Relaxed structures: Fm-3m Th(111) on Fm-3m CoSi2(111)

13 cells of Th(111) on 12 of CoSi2(111), with [3-41] along [1-21]; the film is strained by +1.6% and +1.6% in the plane and +1.1% along its normal. The learned potential PET-MAD placed the film on the substrate, for up to three pairs of terminations. DFT then relaxed up to 6 Å on each side of the interface, with the rest of the substrate held and the rest of the film rigid, and the same atoms of each slab alone.

The interface (Co48Si96Th52), relaxed in r2SCAN+rVV10:
196
Lattice="0 13.0017 0 -11.2598 -6.5009 0 0 0 34.56" pbc="T T F"
Si -7.512 -4.333 6.827
Si -9.389 -1.082 6.827
Si -5.635 -1.083 6.827
Si -1.882 -1.083 6.827
Si -7.512 2.168 6.827
Si -3.759 2.168 6.827
Si -0.005 2.168 6.827
Si -9.389 5.418 6.827
Si -5.635 5.418 6.827
Si -1.882 5.418 6.827
Si -3.759 8.669 6.827
Si -0.005 8.669 6.827
Co -9.387 -3.252 7.444
Co -5.634 -3.252 7.444
Co -7.511 -0.002 7.444
Co -3.757 -0.002 7.444
Co -0.004 -0.002 7.444
Co -9.387 3.248 7.444
Co -5.634 3.248 7.444
Co -1.881 3.248 7.444
Co -7.511 6.499 7.444
Co -3.757 6.499 7.444
Co -0.004 6.499 7.444
Co -1.881 9.749 7.444
Si -9.387 -5.418 8.221
Si -7.51 -2.167 8.221
Si -3.757 -2.167 8.221
Si -9.387 1.083 8.221
Si -5.634 1.083 8.221
Si -1.88 1.083 8.221
Si -7.51 4.333 8.221
Si -3.757 4.333 8.221
Si -0.004 4.333 8.221
Si -5.634 7.584 8.221
Si -1.88 7.584 8.221
Si -0.004 10.834 8.221
Si -9.386 -3.249 9.745
Si -5.633 -3.249 9.745
Si -7.509 0.001 9.745
Si -3.756 0.002 9.745
Si -0.003 0.002 9.745
Si -9.386 3.252 9.745
Si -5.633 3.252 9.745
Si -1.879 3.252 9.745
Si -7.509 6.502 9.745
Si -3.756 6.502 9.745
Si -0.003 6.502 9.745
Si -1.879 9.753 9.745
Co -9.39 -5.417 10.518
Co -7.513 -2.167 10.518
Co -3.76 -2.167 10.518
Co -9.39 1.084 10.518
Co -5.636 1.084 10.518
Co -1.883 1.084 10.518
Co -7.513 4.334 10.518
Co -3.76 4.334 10.518
Co -0.007 4.334 10.518
Co -5.636 7.585 10.518
Co -1.883 7.585 10.518
Co -0.007 10.835 10.518
Si -7.51 -4.333 11.285
Si -9.387 -1.083 11.285
Si -5.633 -1.083 11.285
Si -1.88 -1.083 11.285
Si -7.51 2.168 11.285
Si -3.757 2.168 11.285
Si -0.004 2.168 11.285
Si -9.387 5.418 11.285
Si -5.633 5.418 11.285
Si -1.88 5.418 11.285
Si -3.757 8.669 11.285
Si -0.004 8.669 11.285
Si -9.397 -5.412 12.822
Si -7.516 -2.162 12.82
Si -3.766 -2.163 12.819
Si -9.393 1.09 12.82
Si -5.643 1.088 12.822
Si -1.89 1.09 12.821
Si -7.518 4.338 12.823
Si -3.765 4.337 12.823
Si -0.009 4.341 12.822
Si -5.641 7.587 12.82
Si -1.887 7.59 12.819
Si -0.014 10.842 12.82
Co -7.521 -4.329 13.581
Co -9.393 -1.075 13.58
Co -5.641 -1.078 13.584
Co -1.895 -1.075 13.581
Co -7.521 2.174 13.586
Co -3.77 2.171 13.589
Co -0.017 2.177 13.582
Co -9.402 5.423 13.581
Co -5.643 5.422 13.586
Co -1.89 5.427 13.58
Co -3.766 8.673 13.579
Co -0.013 8.677 13.578
Si -9.397 -3.242 14.347
Si -5.644 -3.248 14.346
Si -0.019 0.011 14.347
Si -1.893 3.261 14.35
Si -7.524 6.504 14.348
Si -3.767 6.506 14.348
Si -0.009 6.509 14.342
Si -1.891 9.759 14.343
Si -7.516 0.007 14.352
Si -3.769 0.007 14.357
Si -9.396 3.259 14.352
Si -5.646 3.256 14.357
Si -7.519 -4.336 15.837
Si -9.379 -1.08 15.838
Si -5.633 -1.086 15.842
Si -1.889 -1.075 15.834
Si -7.511 2.17 15.846
Si -3.765 2.173 15.85
Si -0.012 2.18 15.84
Si -9.399 5.423 15.838
Si -5.64 5.411 15.844
Si -1.879 5.423 15.836
Si -3.76 8.667 15.829
Si 0 8.672 15.829
Co -9.389 -3.245 16.671
Co -11.252 0.01 16.668
Co -7.497 0 16.682
Co -3.757 -0.006 16.698
Co -0.021 0.009 16.676
Co -9.4 3.256 16.689
Co -5.642 3.252 16.695
Co -1.887 3.27 16.68
Co -7.525 6.492 16.675
Co -3.751 6.504 16.682
Co -5.632 9.738 16.675
Co -1.882 9.752 16.671
Si -9.408 -5.415 17.223
Si -7.5 -2.17 17.227
Si -9.37 1.092 17.22
Si -5.622 1.084 17.243
Si -1.896 1.104 17.226
Si -7.529 4.329 17.236
Si -3.77 4.345 17.239
Si -0.001 4.355 17.225
Si -5.636 7.559 17.203
Si -1.863 7.592 17.192
Si -3.754 10.816 17.212
Si -0.023 10.845 17.203
Th -9.339 -1.056 19.194
Th -5.576 -1.118 19.222
Th -1.899 -1.044 19.214
Th -7.463 2.142 19.239
Th -11.236 2.181 19.206
Th -0.043 2.226 19.194
Th -9.461 5.411 19.215
Th -5.702 5.39 19.249
Th -1.886 5.482 19.218
Th -7.498 8.607 19.154
Th -3.756 8.594 19.195
Th -3.747 2.23 19.26
Th -9.174 -3.381 21.93
Th -3.712 10.459 22.179
Th -6.852 -0.481 22.3
Th -9.104 2.444 22.325
Th -1.867 3.897 22.284
Th -8.131 5.875 22.334
Th -4.388 6.308 22.339
Th -1.519 7.748 22.284
Th -0.313 10.938 22.31
Th -3.4 0.57 22.385
Th -5.694 3.116 22.351
Th -6.287 8.833 22.412
Th -10.288 -0.611 22.512
Th -0.139 1.034 22.455
Th -9.517 -3.402 25.246
Th -6.053 -2.402 25.246
Th -2.588 -1.401 25.246
Th -8.651 0.099 25.246
Th -5.187 1.099 25.246
Th -1.722 2.099 25.246
Th -11.25 2.599 25.246
Th -7.785 3.599 25.246
Th -4.321 4.599 25.246
Th -0.856 5.599 25.246
Th -10.383 6.099 25.246
Th -6.919 7.1 25.246
Th -3.454 8.1 25.246
Th -8.097 -1.888 28.013
Th -4.633 -0.888 28.013
Th -1.168 0.112 28.013
Th -10.695 0.612 28.013
Th -7.231 1.612 28.013
Th -3.766 2.612 28.013
Th -0.302 3.612 28.013
Th -9.829 4.113 28.013
Th -6.365 5.113 28.013
Th -2.9 6.113 28.013
Th -8.963 7.613 28.013
Th -5.499 8.613 28.013
Th -2.034 9.613 28.013

The strained slab of Fm-3m Th(111) alone (Th52), relaxed in r2SCAN+rVV10:
52
Lattice="0 13.0017 0 -11.2598 -6.5009 0 0 0 21.6" pbc="T T F"
Th -9.524 -3.489 6.456
Th -6.064 -2.484 6.457
Th -2.596 -1.487 6.456
Th -8.658 0.017 6.453
Th -5.194 1.012 6.459
Th -1.73 2.015 6.455
Th -11.256 2.512 6.456
Th -7.797 3.514 6.459
Th -4.327 4.517 6.453
Th -0.863 5.514 6.461
Th -10.391 6.021 6.456
Th -6.926 7.014 6.458
Th -3.464 8.017 6.456
Th -10.958 -5.002 9.316
Th -7.49 -4.005 9.316
Th -10.084 -1.504 9.314
Th -6.628 -0.504 9.315
Th -3.155 0.494 9.316
Th -9.224 1.992 9.317
Th -5.757 3.001 9.312
Th -2.296 3.992 9.315
Th -8.36 5.498 9.316
Th -4.888 6.496 9.315
Th -1.429 7.5 9.316
Th -4.027 9.999 9.315
Th -0.56 10.996 9.313
Th -9.491 -3.475 12.263
Th -6.027 -2.474 12.263
Th -2.562 -1.474 12.263
Th -8.625 0.026 12.263
Th -5.161 1.026 12.263
Th -1.696 2.026 12.263
Th -11.224 2.526 12.263
Th -7.759 3.526 12.263
Th -4.295 4.526 12.263
Th -0.83 5.527 12.263
Th -10.357 6.027 12.263
Th -6.893 7.027 12.263
Th -3.428 8.027 12.263
Th -8.071 -1.961 15.03
Th -4.606 -0.961 15.03
Th -1.142 0.039 15.03
Th -10.669 0.539 15.03
Th -7.205 1.539 15.03
Th -3.74 2.539 15.03
Th -0.276 3.54 15.03
Th -9.803 4.04 15.03
Th -6.339 5.04 15.03
Th -2.874 6.04 15.03
Th -8.937 7.54 15.03
Th -5.473 8.54 15.03
Th -2.008 9.54 15.03
